Relaxed structures from a DFT study of the fcc Cu(111) / Pnma Ru2Si(010) junction

They can include metastable forms and reference structures, such as a clean host or a free molecule. Learned potentials proposed many of the starting structures, and made any amorphous part.

The stack (Cu100Ru60Si30), relaxed in r2SCAN under constraints:
190
Lattice="8.9168 0 0 0.044 12.7534 0 0 0 32" pbc="T T F"
Cu 3.777 1.258 6.5
Cu 8.235 1.258 6.5
Cu 1.552 2.534 6.5
Cu 6.011 2.534 6.5
Cu 3.786 3.809 6.5
Cu 8.244 3.809 6.5
Cu 1.561 5.084 6.5
Cu 6.019 5.084 6.5
Cu 3.795 6.36 6.5
Cu 8.253 6.36 6.5
Cu 1.57 7.635 6.5
Cu 6.028 7.635 6.5
Cu 3.803 8.91 6.5
Cu 8.262 8.91 6.5
Cu 1.579 10.186 6.5
Cu 6.037 10.186 6.5
Cu 3.812 11.461 6.5
Cu 8.271 11.461 6.5
Cu 1.587 12.736 6.5
Cu 6.046 12.736 6.5
Cu 0.793 1.262 8.544
Cu 5.252 1.262 8.544
Cu 3.027 2.537 8.544
Cu 7.485 2.537 8.544
Cu 0.802 3.812 8.544
Cu 5.26 3.812 8.544
Cu 3.036 5.088 8.544
Cu 7.494 5.088 8.544
Cu 0.811 6.363 8.544
Cu 5.269 6.363 8.544
Cu 3.044 7.639 8.544
Cu 7.503 7.639 8.544
Cu 0.82 8.914 8.544
Cu 5.278 8.914 8.544
Cu 3.053 10.189 8.544
Cu 7.512 10.189 8.544
Cu 0.828 11.465 8.544
Cu 5.287 11.465 8.544
Cu 3.062 12.74 8.544
Cu 7.52 12.74 8.544
Cu 4.502 0.005 10.558
Cu 2.255 1.271 10.568
Cu 6.73 1.27 10.577
Cu 0.034 2.539 10.597
Cu 4.509 2.566 10.559
Cu 2.254 3.814 10.583
Cu 6.744 3.831 10.591
Cu 0.046 5.085 10.598
Cu 4.513 5.099 10.595
Cu 2.29 6.357 10.593
Cu 6.745 6.37 10.602
Cu 0.063 7.625 10.598
Cu 4.526 7.642 10.591
Cu 2.293 8.908 10.579
Cu 6.77 8.913 10.601
Cu 0.067 10.179 10.589
Cu 4.545 10.18 10.564
Cu 2.305 11.46 10.564
Cu 6.765 11.473 10.582
Cu 0.067 12.738 10.575
Cu 3.743 1.337 12.549
Cu 3.831 11.477 12.548
Cu 5.972 0.017 12.626
Cu 8.192 1.25 12.648
Cu 5.989 2.566 12.604
Cu 3.684 3.833 12.602
Cu 3.781 6.393 12.649
Cu 1.554 7.635 12.646
Cu 3.76 8.944 12.611
Cu 1.556 10.205 12.617
Cu 6.039 10.218 12.629
Cu 8.246 11.451 12.643
Cu 1.538 12.736 12.576
Cu 1.492 2.533 12.662
Cu 8.201 3.806 12.681
Cu 1.503 5.101 12.652
Cu 5.983 5.114 12.664
Cu 8.202 6.348 12.674
Cu 5.996 7.66 12.664
Cu 8.273 8.883 12.665
Cu 3.039 0.034 14.443
Cu 5.136 1.325 14.596
Cu 5.076 3.788 14.555
Cu 5.179 9.04 14.624
Cu 3.062 10.342 14.62
Cu 0.751 1.177 14.686
Cu 7.429 2.432 14.745
Cu 0.781 3.821 14.729
Cu 3.01 5.203 14.662
Cu 0.74 6.393 14.712
Cu 7.423 7.631 14.727
Cu 3.076 7.695 14.699
Cu 0.922 8.964 14.712
Cu 7.551 10.083 14.693
Cu 0.82 11.494 14.694
Cu 5.296 11.536 14.707
Cu 7.456 12.649 14.709
Cu 2.881 2.521 14.785
Cu 7.391 4.995 14.768
Cu 5.287 6.384 14.798
Ru 2.524 0.13 16.824
Ru 6.1 0.82 16.852
Si 4.019 2.1 16.905
Ru 0.857 2.384 16.906
Ru 2.766 4.146 16.92
Ru 5.644 4.329 16.878
Ru 0.07 5.057 16.903
Si 6.951 6.359 16.87
Ru 3.845 6.543 16.93
Si 1.538 7.031 16.909
Ru 5.812 8.394 16.914
Ru 8.566 8.564 16.883
Ru 3.039 9.19 16.867
Si 1.008 10.572 16.896
Ru 6.766 10.944 16.889
Si 4.381 11.241 16.904
Ru 8.787 12.694 16.898
Si 7.477 2.831 17.049
Si 1.166 0.232 18.934
Ru 7.989 1.534 18.944
Ru 2.636 2.13 18.894
Ru 5.383 2.416 18.943
Si 0.765 3.76 18.936
Si 4.147 4.493 18.879
Ru 2.018 5.799 18.916
Ru 5.62 6.388 18.898
Si 3.736 7.988 18.924
Si 7.138 8.776 18.915
Ru 5.006 10.026 18.878
Ru 8.601 10.668 18.881
Ru 2.439 10.914 18.902
Si 6.731 12.272 18.934
Ru 4.361 12.736 18.889
Ru 7.305 4.25 19.018
Ru 8.356 6.675 18.97
Ru 1.357 8.484 18.965
Si 4.025 2.045 20.943
Ru 2.774 4.123 20.942
Si 7.01 6.288 20.95
Ru 5.758 8.371 20.945
Si 1.087 10.545 20.922
Ru 6.8 10.817 20.945
Si 4.441 11.33 20.92
Ru 2.516 0.141 20.958
Ru 6.108 0.733 20.966
Ru 0.838 2.319 20.961
Si 7.37 2.814 20.964
Ru 5.469 4.4 20.968
Ru 0.2 4.994 20.982
Ru 3.814 6.573 20.955
Si 1.441 7.077 20.951
Ru 8.469 8.663 20.973
Ru 3.18 9.253 20.961
Ru 8.75 12.617 20.967
Si 1.113 0.245 22.98
Ru 7.941 1.564 22.98
Ru 2.663 2.132 22.98
Ru 5.366 2.406 22.98
Si 0.774 3.709 22.98
Ru 7.302 4.214 22.98
Si 4.1 4.496 22.98
Ru 2.012 5.815 22.98
Ru 5.649 6.383 22.98
Ru 8.353 6.657 22.98
Si 3.761 7.96 22.98
Ru 1.372 8.465 22.98
Si 7.087 8.747 22.98
Ru 4.999 10.066 22.98
Ru 8.636 10.634 22.98
Ru 2.423 10.908 22.98
Si 6.748 12.211 22.98
Ru 4.359 12.716 22.98
Ru 2.483 0.143 25.009
Ru 6.121 0.711 25.009
Si 4.032 2.03 25.009
Ru 0.83 2.312 25.009
Si 7.359 2.817 25.009
Ru 2.767 4.12 25.009
Ru 5.47 4.394 25.009
Ru 0.191 4.963 25.009
Si 7.019 6.281 25.009
Ru 3.817 6.563 25.009
Si 1.429 7.068 25.009
Ru 5.753 8.371 25.009
Ru 8.457 8.646 25.009
Ru 3.178 9.214 25.009
Si 1.089 10.532 25.009
Ru 6.804 10.815 25.009
Si 4.416 11.32 25.009
Ru 8.74 12.622 25.009

The stack (Cu100Ru60Si30), relaxed in r2SCAN under constraints:
190
Lattice="8.9168 0 0 0.044 12.7534 0 0 0 32" pbc="T T F"
Cu 3.777 1.258 6.5
Cu 8.235 1.258 6.5
Cu 1.552 2.534 6.5
Cu 6.011 2.534 6.5
Cu 3.786 3.809 6.5
Cu 8.244 3.809 6.5
Cu 1.561 5.084 6.5
Cu 6.019 5.084 6.5
Cu 3.795 6.36 6.5
Cu 8.253 6.36 6.5
Cu 1.57 7.635 6.5
Cu 6.028 7.635 6.5
Cu 3.803 8.91 6.5
Cu 8.262 8.91 6.5
Cu 1.579 10.186 6.5
Cu 6.037 10.186 6.5
Cu 3.812 11.461 6.5
Cu 8.271 11.461 6.5
Cu 1.587 12.736 6.5
Cu 6.046 12.736 6.5
Cu 0.793 1.262 8.544
Cu 5.252 1.262 8.544
Cu 3.027 2.537 8.544
Cu 7.485 2.537 8.544
Cu 0.802 3.812 8.544
Cu 5.26 3.812 8.544
Cu 3.036 5.088 8.544
Cu 7.494 5.088 8.544
Cu 0.811 6.363 8.544
Cu 5.269 6.363 8.544
Cu 3.044 7.639 8.544
Cu 7.503 7.639 8.544
Cu 0.82 8.914 8.544
Cu 5.278 8.914 8.544
Cu 3.053 10.189 8.544
Cu 7.512 10.189 8.544
Cu 0.828 11.465 8.544
Cu 5.287 11.465 8.544
Cu 3.062 12.74 8.544
Cu 7.52 12.74 8.544
Cu 4.506 0.011 10.56
Cu 2.261 1.273 10.572
Cu 6.729 1.268 10.588
Cu 0.041 2.534 10.598
Cu 4.512 2.565 10.571
Cu 2.267 3.813 10.59
Cu 6.745 3.82 10.599
Cu 0.052 5.08 10.595
Cu 4.521 5.093 10.603
Cu 2.298 6.354 10.585
Cu 6.748 6.357 10.602
Cu 0.063 7.621 10.589
Cu 4.532 7.641 10.584
Cu 2.295 8.911 10.565
Cu 6.767 8.909 10.59
Cu 0.062 10.182 10.577
Cu 4.544 10.181 10.556
Cu 2.309 11.47 10.553
Cu 6.761 11.471 10.585
Cu 0.06 12.737 10.573
Cu 3.835 11.479 12.534
Cu 5.974 0.004 12.644
Cu 3.75 1.331 12.569
Cu 5.98 2.552 12.636
Cu 3.706 3.832 12.633
Cu 1.519 5.106 12.642
Cu 3.801 6.403 12.64
Cu 1.567 7.638 12.612
Cu 3.763 8.94 12.593
Cu 8.266 8.886 12.637
Cu 1.553 10.225 12.575
Cu 6.027 10.195 12.625
Cu 8.23 11.446 12.645
Cu 1.52 12.742 12.564
Cu 8.192 1.25 12.655
Cu 1.509 2.537 12.665
Cu 8.214 3.798 12.678
Cu 6 5.085 12.683
Cu 8.218 6.342 12.666
Cu 6.018 7.645 12.652
Cu 3.042 12.75 14.423
Cu 5.124 1.26 14.646
Cu 5.082 3.774 14.633
Cu 3.024 5.242 14.646
Cu 0.911 8.984 14.616
Cu 5.158 8.955 14.624
Cu 3.042 10.322 14.566
Cu 0.772 1.219 14.687
Cu 7.413 2.447 14.737
Cu 0.822 3.841 14.715
Cu 0.786 6.433 14.691
Cu 7.486 7.637 14.719
Cu 3.054 7.71 14.702
Cu 7.505 10.061 14.689
Cu 0.787 11.489 14.688
Cu 5.308 11.468 14.711
Cu 7.478 12.661 14.729
Cu 2.915 2.516 14.814
Cu 7.469 5.016 14.775
Cu 5.346 6.361 14.762
Ru 2.771 0.245 16.832
Ru 0.013 0.05 16.901
Ru 6.302 0.953 16.87
Si 4.232 2.232 16.893
Ru 1.085 2.47 16.912
Ru 2.992 4.254 16.924
Ru 5.856 4.439 16.887
Ru 0.265 5.142 16.894
Si 7.151 6.47 16.864
Ru 4.043 6.683 16.917
Si 1.718 7.135 16.873
Ru 6.05 8.538 16.887
Ru 8.759 8.703 16.861
Ru 3.293 9.326 16.85
Si 1.246 10.694 16.903
Ru 6.99 11.076 16.896
Si 7.713 2.949 17.017
Si 4.617 11.386 16.968
Ru 4.536 0.109 18.926
Si 1.377 0.347 18.913
Ru 8.198 1.666 18.942
Ru 2.852 2.243 18.897
Si 0.976 3.871 18.929
Si 4.364 4.631 18.881
Ru 2.224 5.914 18.895
Ru 5.837 6.525 18.885
Si 3.95 8.11 18.919
Ru 1.577 8.6 18.931
Si 7.356 8.887 18.924
Ru 5.234 10.139 18.894
Ru 8.82 10.779 18.881
Ru 2.659 11.031 18.901
Si 6.955 12.396 18.943
Ru 5.593 2.542 18.956
Ru 7.514 4.369 19.014
Ru 8.575 6.791 18.95
Si 4.239 2.161 20.947
Ru 2.989 4.243 20.937
Si 7.228 6.409 20.939
Ru 4.028 6.69 20.948
Si 1.66 7.199 20.938
Si 1.303 10.666 20.924
Ru 7.019 10.935 20.948
Si 4.654 11.445 20.93
Ru 2.72 0.259 20.957
Ru 6.329 0.855 20.973
Ru 1.053 2.439 20.96
Si 7.584 2.937 20.964
Ru 5.684 4.527 20.97
Ru 0.417 5.116 20.975
Ru 5.974 8.488 20.953
Ru 8.693 8.779 20.968
Ru 3.39 9.367 20.958
Ru 0.048 12.739 20.96
Ru 4.531 0.081 22.98
Si 1.329 0.364 22.98
Ru 8.157 1.682 22.98
Ru 2.878 2.25 22.98
Ru 5.581 2.525 22.98
Si 0.989 3.828 22.98
Ru 7.518 4.333 22.98
Si 4.316 4.615 22.98
Ru 2.227 5.934 22.98
Ru 5.865 6.502 22.98
Ru 8.568 6.776 22.98
Si 3.976 8.079 22.98
Ru 1.588 8.584 22.98
Si 7.303 8.866 22.98
Ru 5.214 10.185 22.98
Ru 8.852 10.753 22.98
Ru 2.639 11.027 22.98
Si 6.963 12.33 22.98
Ru 2.699 0.262 25.009
Ru 6.336 0.83 25.009
Si 4.248 2.149 25.009
Ru 1.046 2.431 25.009
Si 7.574 2.936 25.009
Ru 2.982 4.239 25.009
Ru 5.685 4.513 25.009
Ru 0.406 5.081 25.009
Si 7.235 6.4 25.009
Ru 4.033 6.682 25.009
Si 1.644 7.187 25.009
Ru 5.969 8.49 25.009
Ru 8.672 8.764 25.009
Ru 3.393 9.332 25.009
Si 1.305 10.651 25.009
Ru 7.02 10.933 25.009
Si 4.631 11.438 25.009
Ru 8.956 12.741 25.009

The stack (Cu100Ru60Si30), relaxed in r2SCAN under constraints:
190
Lattice="8.9168 0 0 0.044 12.7534 0 0 0 32" pbc="T T F"
Cu 3.777 1.258 6.5
Cu 8.235 1.258 6.5
Cu 1.552 2.534 6.5
Cu 6.011 2.534 6.5
Cu 3.786 3.809 6.5
Cu 8.244 3.809 6.5
Cu 1.561 5.084 6.5
Cu 6.019 5.084 6.5
Cu 3.795 6.36 6.5
Cu 8.253 6.36 6.5
Cu 1.57 7.635 6.5
Cu 6.028 7.635 6.5
Cu 3.803 8.91 6.5
Cu 8.262 8.91 6.5
Cu 1.579 10.186 6.5
Cu 6.037 10.186 6.5
Cu 3.812 11.461 6.5
Cu 8.271 11.461 6.5
Cu 1.587 12.736 6.5
Cu 6.046 12.736 6.5
Cu 0.793 1.262 8.544
Cu 5.252 1.262 8.544
Cu 3.027 2.537 8.544
Cu 7.485 2.537 8.544
Cu 0.802 3.812 8.544
Cu 5.26 3.812 8.544
Cu 3.036 5.088 8.544
Cu 7.494 5.088 8.544
Cu 0.811 6.363 8.544
Cu 5.269 6.363 8.544
Cu 3.044 7.639 8.544
Cu 7.503 7.639 8.544
Cu 0.82 8.914 8.544
Cu 5.278 8.914 8.544
Cu 3.053 10.189 8.544
Cu 7.512 10.189 8.544
Cu 0.828 11.465 8.544
Cu 5.287 11.465 8.544
Cu 3.062 12.74 8.544
Cu 7.52 12.74 8.544
Cu 4.508 2.555 10.549
Cu 2.253 1.261 10.567
Cu 6.736 1.261 10.561
Cu 0.033 2.54 10.59
Cu 2.249 3.81 10.572
Cu 6.746 3.836 10.574
Cu 0.048 5.088 10.596
Cu 4.508 5.099 10.581
Cu 2.286 6.356 10.597
Cu 6.75 6.381 10.59
Cu 0.068 7.63 10.602
Cu 4.518 7.638 10.594
Cu 2.295 8.902 10.59
Cu 6.768 8.913 10.606
Cu 0.073 10.174 10.597
Cu 4.545 10.177 10.575
Cu 2.304 11.448 10.575
Cu 6.772 11.468 10.579
Cu 0.08 12.734 10.578
Cu 4.541 12.744 10.557
Cu 3.742 1.318 12.545
Cu 5.966 0.012 12.599
Cu 8.204 1.248 12.632
Cu 1.491 2.52 12.648
Cu 6.014 2.556 12.556
Cu 3.688 3.82 12.566
Cu 5.985 5.136 12.615
Cu 3.767 8.936 12.629
Cu 1.554 10.175 12.649
Cu 6.051 10.23 12.633
Cu 3.82 11.466 12.575
Cu 8.263 11.454 12.639
Cu 1.565 12.719 12.599
Cu 8.203 3.813 12.668
Cu 1.504 5.082 12.657
Cu 3.765 6.372 12.658
Cu 8.205 6.356 12.665
Cu 1.548 7.62 12.669
Cu 5.971 7.658 12.658
Cu 8.263 8.883 12.681
Cu 3.071 0.051 14.507
Cu 5.145 3.79 14.457
Cu 5.182 1.361 14.554
Cu 5.241 9.086 14.631
Cu 0.755 1.135 14.681
Cu 2.915 2.539 14.716
Cu 7.475 2.458 14.731
Cu 0.761 3.77 14.737
Cu 7.351 5.009 14.721
Cu 3.014 5.117 14.676
Cu 0.721 6.319 14.727
Cu 7.356 7.604 14.699
Cu 3.091 7.679 14.701
Cu 7.605 10.126 14.714
Cu 3.058 10.305 14.664
Cu 0.834 11.474 14.705
Cu 5.278 11.557 14.707
Cu 7.415 12.682 14.657
Cu 5.214 6.359 14.818
Cu 0.88 8.892 14.765
Ru 5.803 0.596 16.841
Ru 2.315 12.702 16.833
Si 3.733 1.925 16.906
Ru 0.558 2.261 16.9
Ru 2.49 4.003 16.904
Ru 5.342 4.192 16.854
Ru 8.76 4.913 16.894
Si 6.711 6.209 16.879
Ru 3.585 6.398 16.923
Ru 5.506 8.218 16.927
Ru 8.333 8.398 16.888
Ru 2.753 9.059 16.882
Si 0.727 10.426 16.876
Ru 6.515 10.712 16.893
Si 4.155 11.082 16.865
Ru 8.545 12.53 16.881
Si 7.143 2.64 17.037
Si 1.292 6.893 16.968
Si 0.9 0.085 18.932
Ru 7.71 1.357 18.926
Ru 2.366 1.981 18.885
Ru 5.12 2.248 18.917
Si 0.5 3.606 18.942
Si 3.878 4.316 18.882
Ru 1.768 5.638 18.934
Ru 5.352 6.211 18.9
Si 3.471 7.83 18.925
Si 6.867 8.612 18.891
Ru 4.727 9.875 18.878
Ru 8.334 10.505 18.877
Ru 2.164 10.756 18.921
Si 6.454 12.09 18.92
Ru 4.086 12.569 18.894
Ru 7.04 4.084 18.986
Ru 8.089 6.513 18.969
Ru 1.091 8.33 18.996
Si 3.76 1.883 20.932
Ru 2.507 3.958 20.95
Ru 5.49 8.21 20.937
Si 0.817 10.379 20.927
Ru 6.53 10.656 20.944
Si 4.168 11.169 20.925
Ru 5.843 0.573 20.958
Ru 0.567 2.152 20.955
Si 7.107 2.654 20.951
Ru 5.207 4.23 20.961
Ru 8.843 4.827 20.981
Si 6.741 6.126 20.951
Ru 3.552 6.41 20.959
Si 1.17 6.911 20.96
Ru 8.19 8.5 20.972
Ru 2.918 9.09 20.965
Ru 8.481 12.454 20.964
Ru 2.29 12.74 20.961
Si 0.846 0.081 22.98
Ru 7.674 1.4 22.98
Ru 2.395 1.968 22.98
Ru 5.098 2.242 22.98
Si 0.506 3.545 22.98
Ru 7.034 4.05 22.98
Si 3.833 4.332 22.98
Ru 1.744 5.651 22.98
Ru 5.382 6.219 22.98
Ru 8.085 6.494 22.98
Si 3.493 7.796 22.98
Ru 1.105 8.301 22.98
Si 6.82 8.584 22.98
Ru 4.731 9.902 22.98
Ru 8.369 10.47 22.98
Ru 2.155 10.745 22.98
Si 6.48 12.047 22.98
Ru 4.092 12.552 22.98
Ru 5.853 0.548 25.009
Si 3.764 1.866 25.009
Ru 0.563 2.149 25.009
Si 7.091 2.653 25.009
Ru 2.499 3.956 25.009
Ru 5.202 4.231 25.009
Ru 8.84 4.799 25.009
Si 6.751 6.117 25.009
Ru 3.55 6.4 25.009
Si 1.161 6.905 25.009
Ru 5.486 8.207 25.009
Ru 8.189 8.482 25.009
Ru 2.91 9.05 25.009
Si 0.822 10.368 25.009
Ru 6.537 10.651 25.009
Si 4.148 11.156 25.009
Ru 8.473 12.458 25.009
Ru 2.259 12.733 25.009

The stack (Cu98Ru60Si30), relaxed in r2SCAN under constraints:
188
Lattice="8.9168 0 0 0.044 12.7534 0 0 0 32" pbc="T T F"
Cu 3.777 1.258 6.5
Cu 8.235 1.258 6.5
Cu 1.552 2.534 6.5
Cu 6.011 2.534 6.5
Cu 3.786 3.809 6.5
Cu 8.244 3.809 6.5
Cu 1.561 5.084 6.5
Cu 6.019 5.084 6.5
Cu 3.795 6.36 6.5
Cu 8.253 6.36 6.5
Cu 1.57 7.635 6.5
Cu 6.028 7.635 6.5
Cu 3.803 8.91 6.5
Cu 8.262 8.91 6.5
Cu 1.579 10.186 6.5
Cu 6.037 10.186 6.5
Cu 3.812 11.461 6.5
Cu 8.271 11.461 6.5
Cu 1.587 12.736 6.5
Cu 6.046 12.736 6.5
Cu 0.793 1.262 8.544
Cu 5.252 1.262 8.544
Cu 3.027 2.537 8.544
Cu 7.485 2.537 8.544
Cu 0.802 3.812 8.544
Cu 5.26 3.812 8.544
Cu 3.036 5.088 8.544
Cu 7.494 5.088 8.544
Cu 0.811 6.363 8.544
Cu 5.269 6.363 8.544
Cu 3.044 7.639 8.544
Cu 7.503 7.639 8.544
Cu 0.82 8.914 8.544
Cu 5.278 8.914 8.544
Cu 3.053 10.189 8.544
Cu 7.512 10.189 8.544
Cu 0.828 11.465 8.544
Cu 5.287 11.465 8.544
Cu 3.062 12.74 8.544
Cu 7.52 12.74 8.544
Cu 0.065 -0.001 10.608
Cu 2.275 1.237 10.6
Cu 6.747 1.29 10.555
Cu 4.506 2.509 10.576
Cu 0.045 2.554 10.55
Cu 2.294 3.809 10.551
Cu 6.702 3.828 10.562
Cu 0.055 5.09 10.553
Cu 4.498 5.088 10.582
Cu 2.273 6.36 10.575
Cu 6.746 6.361 10.583
Cu 4.515 7.621 10.581
Cu 0.047 7.661 10.597
Cu 2.301 8.895 10.579
Cu 6.736 8.919 10.618
Cu 0.059 10.184 10.62
Cu 4.538 10.187 10.585
Cu 2.299 11.449 10.622
Cu 6.775 11.474 10.589
Cu 4.534 12.728 10.579
Cu 6.012 0.121 12.551
Cu 8.233 1.349 12.62
Cu 1.495 2.57 12.557
Cu 3.784 3.754 12.593
Cu 8.106 3.852 12.552
Cu 1.51 5.016 12.593
Cu 3.68 6.319 12.643
Cu 8.26 6.335 12.601
Cu 1.5 7.597 12.635
Cu 5.977 7.563 12.636
Cu 3.829 8.896 12.603
Cu 1.556 10.079 12.638
Cu 3.826 11.456 12.646
Cu 3.743 1.258 12.664
Cu 5.969 2.585 12.654
Cu 5.937 5.123 12.654
Cu 8.133 8.913 12.73
Cu 6.027 10.281 12.677
Cu 8.297 11.545 12.65
Cu 1.643 12.727 12.767
Cu 0.328 3.72 14.596
Cu 2.993 4.683 14.624
Cu 2.981 7.801 14.614
Cu 6.055 8.841 14.648
Cu 5.802 11.881 14.638
Cu 0.075 0.235 14.65
Cu 6.847 1.41 14.713
Cu 4.484 2.439 14.732
Cu 6.616 4.024 14.713
Cu 0.966 6.095 14.695
Cu 4.938 6.268 14.736
Cu 1.938 1.911 14.777
Cu 7.389 6.678 14.774
Cu 0.514 8.552 14.755
Cu 3.961 10.1 14.757
Cu 7.843 10.516 14.773
Cu 1.534 10.956 14.826
Cu 3.428 12.68 14.751
Ru 8.799 2.188 16.633
Ru 5.067 0.62 16.692
Ru 1.807 4.009 16.747
Ru 4.624 4.23 16.665
Ru 8.095 4.92 16.683
Ru 2.875 6.415 16.726
Ru 4.769 8.241 16.734
Ru 7.587 8.471 16.721
Ru 2.16 9.148 16.717
Ru 7.751 12.493 16.744
Ru 1.654 12.744 16.741
Si 3.073 1.984 16.815
Si 6.461 2.658 16.755
Si 6.053 6.213 16.821
Si 0.546 6.958 16.825
Si 0.117 10.466 16.813
Ru 5.862 10.629 16.769
Si 3.523 11.199 16.81
Si 0.187 0.111 18.743
Ru 7.016 1.422 18.731
Ru 1.656 2.025 18.739
Si 8.714 3.613 18.705
Si 3.208 4.367 18.734
Si 2.789 7.861 18.747
Si 6.167 8.609 18.744
Si 5.779 12.125 18.737
Ru 4.436 2.296 18.79
Ru 6.359 4.108 18.768
Ru 1.088 5.655 18.754
Ru 4.668 6.273 18.757
Ru 7.428 6.541 18.804
Ru 0.428 8.362 18.808
Ru 4.061 9.909 18.758
Ru 7.656 10.515 18.766
Ru 1.491 10.794 18.806
Ru 3.408 12.614 18.806
Ru 1.542 0.026 20.805
Ru 5.177 0.615 20.8
Si 3.071 1.915 20.775
Ru 8.795 2.198 20.79
Si 6.429 2.699 20.778
Ru 1.827 3.997 20.797
Ru 4.543 4.273 20.799
Ru 8.159 4.85 20.797
Si 6.067 6.164 20.789
Ru 2.867 6.444 20.798
Si 0.489 6.943 20.791
Ru 4.809 8.248 20.798
Ru 7.518 8.528 20.806
Ru 2.23 9.106 20.811
Si 0.136 10.419 20.795
Ru 5.851 10.701 20.795
Si 3.476 11.197 20.791
Ru 7.792 12.502 20.794
Si 0.163 0.12 22.82
Ru 6.991 1.439 22.82
Ru 1.712 2.007 22.82
Ru 4.416 2.281 22.82
Si 8.74 3.584 22.82
Ru 6.352 4.089 22.82
Si 3.15 4.371 22.82
Ru 1.061 5.69 22.82
Ru 4.699 6.258 22.82
Ru 7.402 6.532 22.82
Si 2.81 7.835 22.82
Ru 0.422 8.34 22.82
Si 6.137 8.622 22.82
Ru 4.048 9.941 22.82
Ru 7.686 10.509 22.82
Ru 1.473 10.783 22.82
Si 5.797 12.086 22.82
Ru 3.409 12.591 22.82
Ru 1.533 0.018 24.849
Ru 5.17 0.586 24.849
Si 3.082 1.905 24.849
Ru 8.797 2.187 24.849
Si 6.408 2.692 24.849
Ru 1.816 3.995 24.849
Ru 4.52 4.269 24.849
Ru 8.157 4.837 24.849
Si 6.069 6.156 24.849
Ru 2.867 6.438 24.849
Si 0.478 6.943 24.849
Ru 4.803 8.246 24.849
Ru 7.507 8.521 24.849
Ru 2.228 9.089 24.849
Si 0.139 10.407 24.849
Ru 5.854 10.69 24.849
Si 3.465 11.194 24.849
Ru 7.79 12.497 24.849
